Relaxed surfaces of YCu4Ge2 (P42/mnm)

Miller indices refer to the conventional cell with roughly a = 7.4 Å, c = 4.0 Å. A slab's termination, or an adsorbate's site, needn't be the most stable one. Unless it was free, the lattice is the bulk crystal's, which may come from another functional.

A (221) slab with CO added as an adsorbate (CCu64Ge32OY16), relaxed in RPBE with the first 63 atoms held:
114
Lattice="10.9524 0 0 0.7305 18.5292 0 0 0 24.1251" pbc="T T F"
Ge 7.373 16.162 6.542
Ge 1.474 6.815 6.592
Y 11.612 18.452 6.639
Ge 0.371 2.709 7.286
Ge 3.273 17.363 7.313
Ge 6.185 12.122 7.423
Y 4.784 14.781 7.425
Cu 9.714 15.867 7.409
Cu 8.381 18.277 7.411
Y 9.922 5.355 7.486
Cu 3.77 6.513 7.509
Ge 8.406 7.953 7.465
Cu 2.43 8.935 7.487
Cu 1.993 4.624 7.574
Cu 10.847 8.386 7.586
Cu 7.85 13.978 7.554
Cu 1.49 15.632 7.624
Cu 5.781 17.75 7.582
Cu 8.91 2.13 7.67
Cu 6.532 6.372 7.722
Cu 3.826 11.373 7.672
Cu 1.119 11.139 7.933
Ge 2.257 13.265 7.872
Cu 10.779 13.527 7.891
Cu 6.215 1.843 7.971
Ge 7.308 4.029 7.972
Cu 4.9 4.222 8.001
Y 2.884 1.585 8.615
Y 8.744 10.835 8.569
Ge 4.519 8.521 8.724
Ge 10.238 17.753 9.008
Cu 6.912 8.325 9.42
Cu 5.625 10.671 9.38
Cu 10.692 1.401 9.463
Cu 1.789 17.517 9.477
Cu 0.741 3.766 9.667
Ge 3.21 4.366 9.736
Ge 11.276 9.663 9.682
Cu 2.89 10.191 9.743
Ge 9.108 13.625 9.67
Cu 10.926 15.464 9.719
Y 7.62 16.281 9.685
Cu 4.332 17.128 9.674
Ge 5.393 0.389 9.773
Cu 7.929 0.98 9.79
Cu 5.031 6.258 9.788
Y 1.772 7.012 9.768
Cu 9.502 7.858 9.768
Cu 6.643 13.075 9.75
Cu 8.964 3.465 9.944
Cu 7.751 5.8 9.95
Cu 3.962 12.725 9.897
Cu 2.655 14.984 9.879
Ge 10.179 5.557 10.526
Ge 5.072 14.885 10.475
Y 0.758 12.486 10.772
Y 5.814 3.224 10.854
Ge 7.345 10.152 11.1
Ge 1.5 0.825 11.151
Cu 3.917 0.726 11.746
Cu 2.61 2.985 11.728
Cu 9.773 9.909 11.675
Cu 8.561 12.245 11.681
Cu 1.551 9.435 11.833
Cu 6.609 0.23 11.901
Ge 8.414 2.088 11.945
Cu 10.879 2.623 11.877
Cu 3.68 5.511 11.882
Ge 6.245 6.04 11.942
Cu 8.022 7.849 11.858
Y 4.798 8.692 11.855
Ge 3.359 11.343 11.877
Cu 5.821 11.94 11.94
Cu 9.601 14.727 11.852
Ge 1.168 15.33 11.854
Cu 2.968 17.112 11.946
Y 10.623 17.952 11.948
Cu 0.942 5.03 12.248
Cu 10.607 7.377 12.203
Cu 6.878 14.301 12.172
Cu 5.515 16.708 12.158
Ge 8.028 16.489 12.639
Ge 2.045 7.176 12.904
Y 3.696 14.122 12.998
Y 8.776 4.859 13.057
Cu 1.689 11.441 13.636
Ge 10.225 11.654 13.612
Cu 11.419 13.792 13.597
Cu 6.746 2.176 13.729
Cu 5.449 4.565 13.694
Ge 4.318 2.436 13.761
Cu 10.995 9.31 13.904
Cu 5.085 0.067 13.997
Cu 2.742 4.324 13.954
Cu 6.681 7.299 14.041
Cu 4.577 11.045 14.032
Cu 1.524 16.479 14.04
Cu 9.659 1.733 14.068
Cu 4.139 6.761 14.135
Cu 2.801 9.164 14.13
Y 7.606 10.326 14.13
Cu 8.643 13.542 14.129
Y 1.787 0.932 14.202
Ge 0.377 3.581 14.201
Ge 9.12 7.728 14.168
Cu 8.552 18.377 14.219
Ge 6.192 12.965 14.285
Cu 9.9 15.924 14.337
Ge 4.002 16.881 14.307
Ge 5.104 8.868 15.039
Y 6.572 15.759 15.02
Ge 10.912 18.093 15.079
C 8.967 14.835 15.644
O 8.44 14.986 16.723
